Relaxed structures from a DFT study of Si on Hf's site in HfO2 (P21/c)

They can include metastable forms, forms that only their symmetry keeps from distorting, and reference structures, such as a clean host or a free molecule. Many lattices were held, and may come from another functional. Learned potentials proposed many of the starting structures, and made any amorphous part.

A supercell with the defect (31 Hf, 64 O and 1 Si atoms), relaxed in HSE06:
96
Lattice="1.7293 0 -10.4475 9.3624 0 5.2101 -5.1136 -10.3633 0.0068" pbc="T T T"
O 2.131 -0.795 -9.936
O -1.363 -8.868 -9.724
Hf 0.456 -2.293 -9.252
Si -1.946 -10.227 -8.972
O 4.434 -0.87 -8.689
O -0.81 -6.115 -8.633
O 1.019 -9.046 -7.975
O 1.058 -3.912 -7.955
O 1.52 -6.533 -7.743
O 1.384 -1.46 -7.556
O -1.87 -9.635 -7.366
O 3.398 -4.254 -7.067
Hf -0.045 -5.424 -6.758
Hf 5.079 -5.388 -6.747
Hf 5.115 -0.244 -6.737
Hf 2.186 -7.967 -6.312
Hf 2.166 -2.835 -6.271
Hf 7.391 -2.789 -6.275
O -1.227 -6.962 -6.081
O 3.82 -6.795 -6.009
O 3.887 -1.679 -6.011
O 5.578 -8.851 -5.552
O 0.599 -9.121 -5.38
O 5.797 -3.883 -5.364
O 0.624 -3.955 -5.329
O 1.051 -6.459 -5.11
O 6.221 -6.39 -5.133
O 6.23 -1.249 -5.112
O 1.083 -1.284 -5.001
O -2.127 -8.782 -4.593
O 2.901 -8.639 -4.445
O 2.962 -3.499 -4.417
O 8.113 -3.439 -4.408
Hf -0.506 -7.586 -4.181
Hf 4.666 -7.587 -4.148
Hf -0.486 -2.355 -4.082
Hf 4.657 -2.376 -4.141
Hf -3.346 -10.153 -3.703
Hf 1.751 -10.13 -3.695
Hf 1.753 -4.991 -3.708
Hf 6.885 -4.948 -3.726
O -1.67 -6.118 -3.381
O 3.457 -6.076 -3.394
O 3.46 -0.916 -3.387
O 8.539 -0.876 -3.387
O 0.169 -9.023 -2.76
O 5.109 -8.936 -2.656
O 0.211 -3.861 -2.723
O 5.324 -3.851 -2.75
O 0.658 -6.509 -2.487
O 5.815 -6.49 -2.534
O 5.773 -1.337 -2.499
O 0.644 -1.318 -2.351
O -2.574 -9.431 -1.877
O 2.442 -9.5 -1.801
O 2.53 -4.298 -1.832
O 7.634 -4.304 -1.828
Hf 4.244 -5.423 -1.563
Hf -0.888 -5.4 -1.509
Hf 4.219 -0.212 -1.545
Hf 9.331 -0.194 -1.537
Hf 6.382 -8.049 -1.199
Hf 1.321 -7.987 -1.103
Hf 1.403 -2.842 -1.105
Hf 6.472 -2.801 -1.096
O 3.023 -6.877 -0.796
O 3.069 -1.708 -0.79
O -2.108 -6.892 -0.749
O 8.133 -1.695 -0.749
O -0.242 -9.095 -0.129
O 4.874 -9.115 -0.109
O 4.892 -3.935 -0.133
O -0.182 -3.833 -0.104
O 5.364 -6.464 0.072
O 0.199 -6.409 0.127
O 5.373 -1.26 0.123
O 2.061 -8.635 0.792
O 2.117 -3.457 0.789
O 7.191 -3.488 0.795
Hf -1.33 -7.56 1.078
Hf 3.781 -7.546 1.059
Hf 3.864 -2.43 1.063
Hf 0.896 -10.134 1.518
Hf 6.014 -4.985 1.51
Hf 0.904 -4.941 1.531
O 2.607 -6.054 1.817
O 7.713 -0.862 1.856
O 4.467 -9.031 2.438
O 4.493 -3.855 2.486
O 4.909 -6.514 2.698
O 4.925 -1.34 2.759
O 1.604 -9.469 3.389
O 6.795 -4.284 3.398
Hf 8.47 -0.103 3.733
Hf 5.53 -7.99 4.085
O 7.427 -1.662 4.509

A supercell with the defect (31 Hf, 64 O and 1 Si atoms), relaxed in PBEsol:
96
Lattice="1.7293 0 -10.4475 9.3624 0 5.2101 -5.1136 -10.3633 0.0068" pbc="T T T"
O 2.115 -0.811 -9.983
O -1.383 -8.85 -9.701
Hf 0.466 -2.292 -9.264
Si -1.99 -10.223 -8.951
O 4.418 -0.865 -8.689
O -0.803 -6.101 -8.642
O 1.014 -9.043 -7.96
O 1.047 -3.898 -7.941
O 1.53 -6.533 -7.749
O 1.437 -1.435 -7.59
O -1.857 -9.631 -7.324
O 3.389 -4.271 -7.049
Hf -0.037 -5.425 -6.753
Hf 5.087 -5.391 -6.746
Hf 5.122 -0.244 -6.734
Hf 2.183 -7.973 -6.311
Hf 2.165 -2.834 -6.275
Hf 7.382 -2.794 -6.279
O -1.215 -6.971 -6.088
O 3.832 -6.813 -6.025
O 3.897 -1.694 -6.021
O 5.571 -8.86 -5.545
O 0.595 -9.122 -5.361
O 5.783 -3.887 -5.352
O 0.613 -3.949 -5.317
O 1.066 -6.452 -5.116
O 6.234 -6.391 -5.139
O 6.245 -1.248 -5.119
O 1.094 -1.275 -5.028
O -2.133 -8.758 -4.566
O 2.899 -8.622 -4.426
O 2.952 -3.478 -4.399
O 8.104 -3.427 -4.393
Hf -0.491 -7.577 -4.171
Hf 4.677 -7.58 -4.146
Hf -0.474 -2.352 -4.085
Hf 4.665 -2.37 -4.14
Hf -3.35 -10.148 -3.702
Hf 1.751 -10.127 -3.693
Hf 1.749 -4.982 -3.706
Hf 6.881 -4.941 -3.724
O -1.662 -6.101 -3.393
O 3.468 -6.057 -3.411
O 3.47 -0.897 -3.401
O 8.555 -0.866 -3.403
O 0.167 -9.021 -2.742
O 5.143 -8.959 -2.676
O 0.199 -3.858 -2.711
O 5.314 -3.847 -2.736
O 0.668 -6.514 -2.496
O 5.82 -6.496 -2.538
O 5.787 -1.338 -2.506
O 0.658 -1.321 -2.376
O -2.582 -9.449 -1.856
O 2.452 -9.511 -1.788
O 2.52 -4.31 -1.812
O 7.624 -4.321 -1.81
Hf 4.25 -5.424 -1.558
Hf -0.883 -5.406 -1.506
Hf 4.227 -0.216 -1.54
Hf 9.351 -0.202 -1.54
Hf 6.387 -8.047 -1.192
Hf 1.317 -7.993 -1.1
Hf 1.39 -2.842 -1.099
Hf 6.465 -2.804 -1.095
O -2.102 -6.907 -0.759
O 3.032 -6.891 -0.812
O 3.071 -1.718 -0.799
O 8.149 -1.713 -0.773
O -0.251 -9.1 -0.115
O 4.868 -9.111 -0.11
O 4.879 -3.936 -0.121
O -0.198 -3.847 -0.095
O 5.377 -6.458 0.066
O 0.21 -6.416 0.121
O 5.38 -1.257 0.113
O 2.056 -8.619 0.809
O 7.183 -3.468 0.813
O 2.1 -3.44 0.809
Hf -1.332 -7.562 1.083
Hf 3.79 -7.54 1.059
Hf 3.861 -2.42 1.069
Hf 0.893 -10.131 1.519
Hf 6.007 -4.979 1.512
Hf 0.895 -4.941 1.533
O 2.616 -6.035 1.8
O 7.724 -0.846 1.836
O 4.459 -9.029 2.442
O 4.481 -3.849 2.502
O 4.917 -6.515 2.691
O 4.929 -1.34 2.744
O 1.599 -9.49 3.409
O 6.783 -4.303 3.414
Hf 8.48 -0.114 3.735
Hf 5.525 -7.997 4.088
O 7.43 -1.688 4.482

A supercell with the defect (31 Hf, 64 O and 1 Si atoms), relaxed in RPBE:
96
Lattice="1.7293 0 -10.4475 9.3624 0 5.2101 -5.1136 -10.3633 0.0068" pbc="T T T"
O -1.414 -8.836 -9.665
Hf 0.477 -2.297 -9.27
Si -2.01 -10.229 -8.937
O -0.788 -6.078 -8.665
O 4.422 -0.845 -8.709
O 1.001 -9.038 -7.949
O 1.031 -3.888 -7.928
O 1.544 -6.532 -7.753
O 1.487 -1.414 -7.618
O -1.863 -9.651 -7.301
O 3.371 -4.296 -7.017
Hf -0.035 -5.419 -6.748
Hf 5.093 -5.385 -6.747
Hf 5.122 -0.239 -6.735
Hf 2.181 -7.971 -6.308
Hf 2.164 -2.824 -6.275
Hf 7.383 -2.789 -6.277
O -1.188 -7.002 -6.117
O 3.85 -6.836 -6.055
O 3.915 -1.716 -6.043
O 5.559 -8.873 -5.531
O 0.583 -9.128 -5.348
O 0.597 -3.947 -5.306
O 5.769 -3.889 -5.343
O 1.081 -6.446 -5.118
O 6.25 -6.392 -5.142
O 6.263 -1.248 -5.124
O 1.111 -1.27 -5.044
O -2.145 -8.737 -4.542
O 2.877 -8.589 -4.391
O 2.931 -3.448 -4.369
O 8.09 -3.405 -4.363
Hf -0.485 -7.58 -4.168
Hf 4.678 -7.581 -4.145
Hf -0.469 -2.357 -4.089
Hf 4.667 -2.374 -4.139
Hf -3.352 -10.152 -3.699
Hf 1.753 -10.131 -3.689
Hf 1.747 -4.98 -3.698
Hf 6.88 -4.943 -3.721
O -1.643 -6.078 -3.419
O 3.488 -6.024 -3.438
O 3.49 -0.872 -3.425
O 8.582 -0.839 -3.437
O 0.158 -9.018 -2.73
O 5.16 -8.975 -2.694
O 0.18 -3.852 -2.698
O 5.3 -3.843 -2.726
O 0.682 -6.516 -2.498
O 5.83 -6.503 -2.542
O 5.804 -1.339 -2.511
O 0.677 -1.32 -2.39
O -2.595 -9.468 -1.83
O 2.443 -9.539 -1.755
O 7.599 -4.354 -1.774
O 2.494 -4.332 -1.771
Hf 4.25 -5.416 -1.555
Hf -0.882 -5.404 -1.501
Hf 4.229 -0.213 -1.538
Hf 9.363 -0.2 -1.548
Hf 6.397 -8.044 -1.194
Hf 1.317 -7.99 -1.094
Hf 1.378 -2.827 -1.086
Hf 6.464 -2.799 -1.091
O -2.088 -6.931 -0.779
O 3.053 -6.919 -0.841
O 3.09 -1.744 -0.825
O 8.178 -1.746 -0.811
O -0.265 -9.105 -0.104
O 4.858 -9.111 -0.112
O -0.215 -3.856 -0.084
O 4.863 -3.94 -0.111
O 5.397 -6.456 0.061
O 0.224 -6.419 0.119
O 5.393 -1.255 0.109
O 0.408 -0.822 0.433
O 2.037 -8.589 0.846
O 2.068 -3.4 0.848
O 7.162 -3.438 0.846
Hf -1.339 -7.571 1.086
Hf 3.795 -7.544 1.057
Hf 3.856 -2.422 1.073
Hf 0.893 -10.136 1.523
Hf 6.006 -4.983 1.514
Hf 0.892 -4.948 1.538
O 2.642 -6 1.766
O 7.746 -0.819 1.802
O 4.445 -9.028 2.447
O 4.467 -3.845 2.512
O 4.932 -6.52 2.686
O 4.941 -1.342 2.735
O 1.575 -9.527 3.447
O 6.761 -4.334 3.447
Hf 8.484 -0.116 3.735
Hf 5.522 -7.999 4.096
O 7.454 -1.723 4.449

A supercell with the defect (31 Hf, 64 O and 1 Si atoms), relaxed in r2SCAN:
96
Lattice="1.7293 0 -10.4475 9.3624 0 5.2101 -5.1136 -10.3633 0.0068" pbc="T T T"
O 2.136 -0.804 -9.963
O -1.371 -8.855 -9.711
Hf 0.462 -2.297 -9.258
Si -1.955 -10.225 -8.972
O 4.438 -0.859 -8.7
O -0.803 -6.104 -8.645
O 1.012 -9.043 -7.966
O 1.046 -3.907 -7.945
O 1.532 -6.532 -7.748
O 1.41 -1.449 -7.573
O -1.87 -9.638 -7.354
O 3.389 -4.267 -7.049
Hf -0.041 -5.423 -6.755
Hf 5.085 -5.385 -6.747
Hf 5.118 -0.241 -6.737
Hf 2.183 -7.968 -6.312
Hf 2.162 -2.832 -6.271
Hf 7.387 -2.788 -6.276
O -1.217 -6.974 -6.094
O 3.832 -6.809 -6.027
O 3.893 -1.689 -6.024
O 5.574 -8.859 -5.541
O 0.592 -9.123 -5.37
O 5.784 -3.885 -5.356
O 0.61 -3.951 -5.32
O 1.063 -6.456 -5.115
O 6.234 -6.391 -5.138
O 6.242 -1.249 -5.118
O 1.092 -1.282 -5.014
O -2.132 -8.772 -4.578
O 2.893 -8.623 -4.427
O 2.951 -3.483 -4.399
O 8.104 -3.428 -4.391
Hf -0.498 -7.585 -4.178
Hf 4.67 -7.584 -4.147
Hf -0.48 -2.358 -4.083
Hf 4.661 -2.376 -4.141
Hf -3.351 -10.154 -3.7
Hf 1.75 -10.132 -3.694
Hf 1.749 -4.989 -3.705
Hf 6.882 -4.948 -3.724
O -1.661 -6.106 -3.395
O 3.467 -6.059 -3.411
O 3.468 -0.903 -3.4
O 8.552 -0.863 -3.405
O 0.162 -9.022 -2.75
O 5.111 -8.942 -2.661
O 0.199 -3.859 -2.713
O 5.313 -3.849 -2.741
O 0.668 -6.512 -2.494
O 5.823 -6.493 -2.538
O 5.785 -1.338 -2.505
O 0.657 -1.318 -2.363
O -2.58 -9.442 -1.861
O 2.439 -9.515 -1.785
O 2.518 -4.31 -1.81
O 7.623 -4.32 -1.81
Hf 4.247 -5.422 -1.56
Hf -0.884 -5.399 -1.507
Hf 4.225 -0.211 -1.543
Hf 9.339 -0.197 -1.538
Hf 6.384 -8.049 -1.198
Hf 1.318 -7.987 -1.101
Hf 1.395 -2.836 -1.098
Hf 6.467 -2.801 -1.096
O -2.1 -6.902 -0.762
O 3.033 -6.892 -0.813
O 3.076 -1.717 -0.801
O 8.145 -1.712 -0.77
O -0.251 -9.098 -0.121
O 4.866 -9.116 -0.106
O 4.88 -3.938 -0.125
O -0.195 -3.839 -0.096
O 5.377 -6.464 0.067
O 0.212 -6.412 0.121
O 5.382 -1.259 0.117
O 2.053 -8.621 0.811
O 7.18 -3.473 0.813
O 2.102 -3.437 0.812
Hf -1.329 -7.563 1.079
Hf 3.787 -7.547 1.059
Hf 3.865 -2.429 1.067
Hf 0.895 -10.136 1.519
Hf 6.01 -4.987 1.51
Hf 0.899 -4.943 1.533
O 2.618 -6.036 1.799
O 7.724 -0.849 1.838
O 4.457 -9.03 2.443
O 4.482 -3.853 2.496
O 4.919 -6.515 2.692
O 4.934 -1.34 2.75
O 1.597 -9.487 3.409
O 6.784 -4.3 3.414
Hf 8.477 -0.107 3.737
Hf 5.528 -7.99 4.087
O 7.435 -1.682 4.488
